Relaxed point defects in GeO2 (P-3m1)

Each is one defect in a periodic cell, named by the atoms that it adds and removes. Nearby atoms may have rearranged, and its site needn't be the most stable one. Unless it was free, the lattice is the bulk crystal's, which may come from another functional.

One O vacancy (Ge24O47, charge +2), loosely relaxed in r2SCAN+rVV10:
71
Lattice="-8.5816 -4.9546 0 0 -9.9092 0 -5.7211 0 9.113" pbc="T T T"
Ge -5.688 -9.885 0.023
Ge -7.147 -7.47 0.023
Ge -4.324 -7.415 0.024
Ge -2.891 -4.93 0.026
Ge -4.253 -2.459 0.026
Ge -1.433 -2.514 0.027
Ge -8.581 -9.911 0.081
Ge -2.857 -9.906 0.083
Ge -5.723 -4.951 0.081
O -7.14 -10.806 0.933
O -2.802 -8.211 0.936
O -1.439 -5.852 0.935
O -7.217 -5.753 0.935
O -5.777 -3.255 0.935
O -1.36 -0.795 0.937
O -4.29 -10.733 1.005
O -8.58 -8.256 1.005
O -5.721 -8.256 1.002
O -4.29 -5.779 1.005
O -2.859 -3.301 1.005
O -10.008 -14.032 3.585
O -8.578 -11.566 3.583
O -5.721 -11.565 3.585
O -10.011 -9.083 3.589
O -7.154 -9.087 3.57
O -4.286 -9.083 3.571
O -8.586 -6.603 3.586
O -5.723 -6.601 3.57
O -2.857 -6.603 3.586
O -7.159 -4.127 3.583
O -4.29 -4.129 3.588
O -2.861 -1.651 3.588
Ge -5.721 -9.91 4.535
Ge -7.153 -7.431 4.536
Ge -4.29 -7.43 4.536
Ge -10.012 -12.384 4.564
Ge -11.442 -9.909 4.562
Ge -8.581 -9.909 4.556
Ge -2.861 -9.909 4.555
Ge -10.012 -7.431 4.561
Ge -8.582 -4.955 4.566
Ge -5.721 -4.954 4.554
Ge -7.15 -2.476 4.565
Ge -4.292 -2.477 4.563
O -11.45 -13.212 5.527
O -10.007 -10.733 5.527
O -7.148 -10.726 5.528
O -11.442 -8.256 5.533
O -8.572 -8.256 5.528
O -5.721 -8.257 5.511
O -10.015 -5.776 5.527
O -7.146 -5.786 5.528
O -4.296 -5.788 5.528
O -8.582 -3.301 5.535
O -5.723 -3.308 5.527
O -4.296 -0.816 5.527
O -11.33 -11.496 8.065
O -8.691 -6.541 8.064
O -5.721 -1.777 8.065
O -12.954 -13.989 8.2
O -8.548 -11.539 8.195
O -12.872 -9.12 8.191
O -9.977 -9.064 8.193
O -7.064 -9.033 8.205
O -5.721 -6.703 8.202
O -11.473 -6.586 8.193
O -7.15 -4.163 8.194
O -10.042 -4.109 8.194
Ge -12.717 -12.297 8.894
Ge -7.305 -7.341 8.895
Ge -5.719 -0.177 8.897

One O vacancy (Ge24O47, charge -2), loosely relaxed in r2SCAN+rVV10:
71
Lattice="-8.5816 -4.9546 0 0 -9.9092 0 -5.7211 0 9.113" pbc="T T T"
Ge -4.28 -7.462 0.031
Ge -2.83 -4.952 0.032
Ge -0.004 -4.964 0.001
Ge -1.399 -7.453 0.69
O -4.326 -10.785 0.939
O -5.776 -8.271 0.95
O -8.556 -8.207 0.941
O -7.083 -5.782 0.89
O -5.696 -3.357 0.888
O -7.153 -10.75 0.968
O -4.323 -5.763 0.972
O -2.88 -3.25 0.952
O -1.424 -0.821 0.973
O -3.142 -8.421 1.136
O -1.43 -5.457 1.136
O -10.009 -14.037 3.586
O -8.581 -11.553 3.585
O -5.727 -11.553 3.582
O -10.006 -9.068 3.602
O -7.154 -9.073 3.61
O -4.301 -9.084 3.607
O -8.576 -6.604 3.603
O -5.729 -6.609 3.596
O -2.86 -6.602 3.576
O -7.159 -4.123 3.576
O -4.291 -4.126 3.572
O -2.853 -1.643 3.586
Ge -10.01 -12.381 4.546
Ge -7.15 -12.381 4.546
Ge -5.721 -4.952 4.536
Ge -2.86 -4.948 4.541
Ge -4.291 -2.474 4.53
Ge -8.581 -9.899 4.562
Ge -5.725 -9.906 4.566
Ge -2.864 -9.906 4.556
Ge -10.012 -7.424 4.56
Ge -7.153 -7.426 4.586
Ge -4.293 -7.428 4.552
Ge -8.582 -4.951 4.554
O -11.432 -13.201 5.499
O -10.014 -10.733 5.507
O -7.155 -10.737 5.518
O -11.452 -8.254 5.505
O -5.718 -8.251 5.529
O -8.588 -8.249 5.533
O -10.013 -5.772 5.519
O -7.15 -5.761 5.517
O -4.287 -5.773 5.501
O -8.579 -3.295 5.506
O -5.721 -3.303 5.496
O -4.293 -0.839 5.505
O -12.672 -14.141 7.842
O -11.467 -11.584 8.1
O -8.585 -11.558 8.111
O -12.88 -9.086 8.11
O -10.037 -9.11 8.124
O -11.382 -6.665 8.086
O -9.931 -4.152 8.088
O -7.141 -4.098 8.127
O -5.714 -1.615 8.108
O -7.206 -9.099 8.173
O -5.734 -6.563 8.172
O -8.498 -6.655 8.366
Ge -12.953 -12.514 8.987
Ge -5.667 -9.777 9.02
Ge -11.404 -4.978 8.995
Ge -10.024 -12.397 9.062
Ge -11.471 -9.942 9.102
Ge -8.582 -9.903 9.11
Ge -12.87 -7.419 9.061
Ge -7.137 -2.44 9.103

One O vacancy (Ge24O47, charge -1, atomic moments summing to 0.8 μB), loosely relaxed in r2SCAN+rVV10:
71
Lattice="-8.5816 -4.9546 0 0 -9.9092 0 -5.7211 0 9.113" pbc="T T T"
Ge -7.141 -7.411 0.004
Ge -4.278 -7.443 0.022
Ge -2.835 -4.945 0.017
Ge -1.42 -2.445 0.015
Ge -8.555 -14.765 0.072
Ge -1.381 -7.457 0.167
O -7.161 -10.768 0.941
O -5.733 -3.311 0.929
O -4.317 -10.753 0.957
O -5.735 -8.274 0.971
O -2.97 -8.323 1.038
O -8.565 -8.237 0.968
O -7.057 -5.797 0.982
O -4.282 -5.768 0.968
O -1.412 -5.631 1.024
O -2.872 -3.278 0.971
O -1.47 -0.831 1.006
O -10.001 -14.036 3.572
O -8.577 -11.562 3.574
O -5.719 -11.558 3.584
O -10.006 -9.079 3.581
O -7.147 -9.082 3.586
O -4.292 -9.085 3.585
O -8.576 -6.604 3.584
O -5.719 -6.607 3.583
O -2.856 -6.605 3.575
O -7.151 -4.123 3.574
O -4.289 -4.125 3.575
O -2.855 -1.65 3.579
Ge -10.006 -12.385 4.541
Ge -7.148 -12.384 4.547
Ge -8.577 -9.906 4.544
Ge -2.858 -9.908 4.539
Ge -10.008 -7.43 4.545
Ge -4.287 -7.431 4.543
Ge -8.576 -4.951 4.548
Ge -5.718 -4.954 4.539
Ge -2.856 -4.952 4.538
Ge -4.287 -2.475 4.542
Ge -5.718 -9.907 4.556
Ge -7.147 -7.43 4.555
O -11.432 -13.21 5.5
O -10.007 -10.734 5.503
O -7.151 -10.736 5.511
O -11.44 -8.257 5.506
O -8.58 -8.254 5.512
O -5.716 -8.254 5.516
O -10.009 -5.775 5.508
O -7.148 -5.773 5.51
O -4.284 -5.777 5.503
O -8.579 -3.3 5.51
O -5.718 -3.304 5.506
O -4.285 -0.828 5.509
O -12.766 -14.061 8.006
O -11.437 -11.561 8.11
O -8.584 -11.56 8.137
O -12.872 -9.064 8.137
O -10.03 -9.09 8.134
O -7.204 -9.109 8.137
O -11.407 -6.627 8.128
O -5.697 -6.551 8.08
O -9.973 -4.134 8.129
O -7.142 -4.089 8.136
O -8.532 -6.624 8.227
O -5.709 -1.595 8.193
Ge -12.9 -12.428 8.997
Ge -10.014 -12.387 9.096
Ge -11.452 -9.918 9.102
Ge -8.588 -9.907 9.11
Ge -11.42 -4.96 9.071
Ge -5.718 -4.944 9.099

One O vacancy (Ge48O95), relaxed in r2SCAN+rVV10:
143
Lattice="4.2908 7.4319 9.113 -4.2908 -7.4319 9.113 12.8724 2.4773 0" pbc="T T T"
O 5.715 1.651 0.98
O 8.579 1.653 0.976
O 11.441 1.681 0.973
O 2.859 -1.651 3.593
O 0.001 -1.649 3.596
O 1.425 0.83 3.591
O 4.291 0.828 3.593
O 7.152 0.828 3.593
O 10.013 0.827 3.591
O 5.721 3.304 3.594
O 8.582 3.305 3.593
O 11.449 3.307 3.59
Ge -1.43 -2.477 4.561
Ge 1.43 -2.477 4.562
Ge 4.291 -2.477 4.559
Ge 0 0.001 4.566
Ge 2.861 0.001 4.557
Ge 5.721 0.001 4.559
Ge 8.582 0.001 4.559
Ge 1.431 2.478 4.566
Ge 4.291 2.478 4.562
Ge 7.151 2.478 4.561
Ge 10.012 2.478 4.556
Ge 8.582 4.955 4.561
Ge 11.442 4.956 4.565
O -0.001 -3.302 5.529
O 2.861 -3.302 5.528
O 1.432 -0.823 5.528
O 4.291 -0.825 5.526
O 7.151 -0.825 5.525
O 10.012 -0.824 5.525
O 2.86 1.65 5.528
O 5.721 1.652 5.528
O 8.582 1.652 5.525
O 11.44 1.655 5.526
O 4.29 4.129 5.529
O 7.152 4.129 5.528
O 10.014 4.127 5.526
O 12.872 4.13 5.532
O 14.3 6.607 5.527
O 7.13 -4.138 8.095
O 8.58 -1.621 8.093
O -1.458 -4.143 8.177
O 1.422 -4.129 8.163
O 4.286 -4.127 8.157
O -0.003 -1.659 8.163
O 2.865 -1.653 8.16
O 5.738 -1.66 8.162
O 1.432 0.826 8.158
O 4.295 0.823 8.159
O 7.148 0.832 8.154
O 10.015 0.827 8.156
O 2.866 3.31 8.16
O 5.718 3.312 8.16
O 8.582 3.306 8.156
O 11.444 3.302 8.157
O 4.291 5.807 8.169
O 7.152 5.778 8.155
O 10.015 5.781 8.154
O 12.876 5.782 8.157
O 14.304 8.257 8.156
Ge -0.016 -4.957 9.13
Ge 2.855 -4.954 9.126
Ge 5.717 -4.954 9.115
Ge 8.584 -4.898 9.102
Ge 1.43 -2.479 9.127
Ge 4.3 -2.478 9.125
Ge 7.193 -2.497 9.091
Ge 9.956 -2.508 9.118
Ge 0 -0.004 9.124
Ge 2.864 0 9.123
Ge 5.728 -0.005 9.123
Ge 8.58 0.006 9.112
Ge 11.432 -0.011 9.13
Ge 1.434 2.48 9.123
Ge 4.293 2.479 9.125
Ge 7.149 2.484 9.124
Ge 10.013 2.477 9.123
Ge 5.717 4.969 9.127
Ge 8.583 4.956 9.122
Ge 11.445 4.955 9.122
Ge 7.155 7.431 9.112
Ge 10.013 7.433 9.123
Ge 12.874 7.433 9.123
Ge 15.739 7.445 9.127
O -1.451 -5.798 10.092
O -0.007 -3.307 10.097
O 2.864 -3.303 10.093
O 5.744 -3.313 10.083
O 1.432 -0.826 10.091
O 4.298 -0.828 10.091
O 7.172 -0.836 10.083
O 9.984 -0.833 10.091
O 11.439 1.648 10.093
O 2.863 1.653 10.091
O 5.724 1.651 10.092
O 8.58 1.656 10.087
O 4.292 4.138 10.093
O 7.15 4.136 10.091
O 10.014 4.129 10.088
O 12.874 4.129 10.089
O 5.724 6.633 10.087
O 8.584 6.606 10.086
O 11.444 6.606 10.089
O 14.306 6.612 10.092
O -1.431 -4.129 12.709
O 0 -1.652 12.706
O 2.862 -1.651 12.707
O 5.723 -1.651 12.708
O 8.582 -1.657 12.704
O 1.432 0.826 12.705
O 4.292 0.826 12.707
O 7.151 0.826 12.706
O 10.012 0.826 12.705
O 2.862 3.304 12.706
O 5.721 3.304 12.708
O 8.581 3.303 12.706
O 11.442 3.303 12.704
O 10.011 5.782 12.704
O 12.873 5.782 12.704
Ge -1.43 -2.476 13.674
Ge 1.431 -2.477 13.674
Ge 0 0 13.671
Ge 2.861 0.001 13.674
Ge 5.721 0.001 13.674
Ge 8.582 0.001 13.669
Ge 1.431 2.478 13.671
Ge 4.291 2.478 13.674
Ge 7.151 2.479 13.674
Ge 10.012 2.478 13.672
Ge 11.442 4.956 13.67
O 1.43 -0.826 14.639
O 4.292 -0.826 14.641
O 7.155 -0.825 14.64
O 2.861 1.653 14.639
O 5.722 1.652 14.641
O 8.582 1.651 14.639
O 11.442 1.652 14.638
O 10.012 4.13 14.638
O 12.872 4.129 14.637
O 1.456 0.812 17.206
O 4.294 0.829 17.268
O 7.151 0.827 17.27

One O vacancy (Ge48O95, charge +1, atomic moments summing to 0.6 μB), loosely relaxed in r2SCAN+rVV10:
143
Lattice="4.2908 7.4319 9.113 -4.2908 -7.4319 9.113 12.8724 2.4773 0" pbc="T T T"
O 5.717 1.652 0.983
O 8.583 1.653 0.992
O 11.466 1.68 0.958
O 2.859 -1.65 3.592
O 0.001 -1.649 3.596
O 1.425 0.83 3.589
O 4.29 0.827 3.591
O 7.152 0.826 3.593
O 10.015 0.826 3.592
O 5.721 3.303 3.595
O 8.583 3.303 3.594
O 11.448 3.306 3.59
Ge -1.429 -2.477 4.562
Ge 1.431 -2.477 4.563
Ge 4.292 -2.477 4.56
Ge 0.001 0 4.569
Ge 2.861 0.001 4.56
Ge 5.721 0 4.559
Ge 8.582 0 4.557
Ge 1.431 2.478 4.569
Ge 4.291 2.477 4.563
Ge 7.151 2.476 4.563
Ge 10.012 2.477 4.561
Ge 8.582 4.954 4.565
Ge 11.442 4.955 4.569
O 0 -3.302 5.531
O 2.863 -3.301 5.53
O 1.432 -0.823 5.53
O 4.291 -0.825 5.526
O 7.154 -0.83 5.528
O 10.01 -0.828 5.528
O 2.859 1.649 5.53
O 5.72 1.649 5.53
O 8.582 1.649 5.528
O 11.441 1.653 5.53
O 4.29 4.128 5.531
O 7.152 4.128 5.531
O 10.014 4.126 5.53
O 12.873 4.129 5.534
O 14.301 6.607 5.531
O -1.407 -4.115 8.124
O 7.18 -4.112 8.138
O 8.582 -1.681 8.139
O 5.693 -1.634 8.114
O 4.29 5.75 8.118
O 1.436 -4.127 8.163
O 4.304 -4.126 8.168
O 2.858 -1.65 8.158
O -0.002 -1.648 8.16
O 1.428 0.827 8.157
O 4.288 0.828 8.157
O 7.156 0.814 8.168
O 10.004 0.815 8.17
O 2.857 3.303 8.158
O 5.723 3.297 8.162
O 8.578 3.3 8.165
O 11.438 3.302 8.162
O 7.144 5.789 8.169
O 10.008 5.784 8.163
O 12.872 5.786 8.161
O 14.308 8.271 8.168
Ge -2.809 -4.925 9.027
Ge 7.095 -2.443 9.011
Ge 0.016 -4.952 9.125
Ge 2.861 -4.955 9.131
Ge 5.708 -4.961 9.149
Ge -1.421 -2.463 9.125
Ge 1.428 -2.472 9.125
Ge 4.273 -2.473 9.122
Ge 2.852 0.005 9.122
Ge 5.708 0.014 9.122
Ge 4.285 2.476 9.124
Ge 7.152 2.477 9.131
Ge 10.012 2.482 9.13
Ge 12.873 2.484 9.126
Ge 2.852 4.94 9.123
Ge 5.726 4.939 9.124
Ge 8.586 4.953 9.13
Ge 11.443 4.955 9.127
Ge 14.297 4.951 9.125
Ge 7.165 7.424 9.149
Ge 10.016 7.429 9.13
Ge 12.868 7.43 9.13
Ge 8.581 0.015 9.15
O -1.463 -5.775 10.075
O -0.009 -3.308 10.089
O 2.863 -3.302 10.095
O 5.756 -3.293 10.069
O 7.159 -0.86 10.07
O 9.999 -0.858 10.075
O 1.429 -0.826 10.092
O 4.297 -0.829 10.085
O 11.439 1.648 10.095
O 2.86 1.653 10.092
O 5.721 1.65 10.094
O 8.581 1.65 10.106
O 4.289 4.139 10.087
O 7.148 4.132 10.095
O 10.01 4.13 10.095
O 12.871 4.13 10.094
O 5.698 6.631 10.071
O 8.58 6.607 10.104
O 11.441 6.607 10.095
O 14.304 6.611 10.094
O -1.431 -4.129 12.709
O 0.001 -1.654 12.705
O 2.861 -1.652 12.709
O 5.722 -1.652 12.71
O 8.583 -1.657 12.704
O 1.433 0.825 12.701
O 4.293 0.827 12.709
O 7.153 0.825 12.707
O 10.014 0.824 12.705
O 2.864 3.305 12.705
O 5.722 3.304 12.708
O 8.582 3.304 12.706
O 11.442 3.302 12.7
O 10.012 5.781 12.703
O 12.874 5.782 12.7
Ge -1.429 -2.478 13.676
Ge 1.431 -2.479 13.675
Ge 0.001 0 13.663
Ge 2.862 0 13.672
Ge 5.722 0 13.678
Ge 8.583 0.001 13.675
Ge 1.432 2.478 13.662
Ge 4.292 2.478 13.675
Ge 7.152 2.479 13.677
Ge 10.012 2.478 13.67
Ge 11.443 4.955 13.661
O 1.428 -0.822 14.642
O 4.291 -0.825 14.644
O 7.155 -0.826 14.644
O 2.857 1.652 14.642
O 5.722 1.652 14.644
O 8.584 1.652 14.641
O 11.444 1.655 14.641
O 10.017 4.13 14.64
O 12.873 4.129 14.636
O 1.407 0.84 17.252
O 4.28 0.828 17.282
O 7.152 0.831 17.278
Ge 0.001 -0.062 18.13
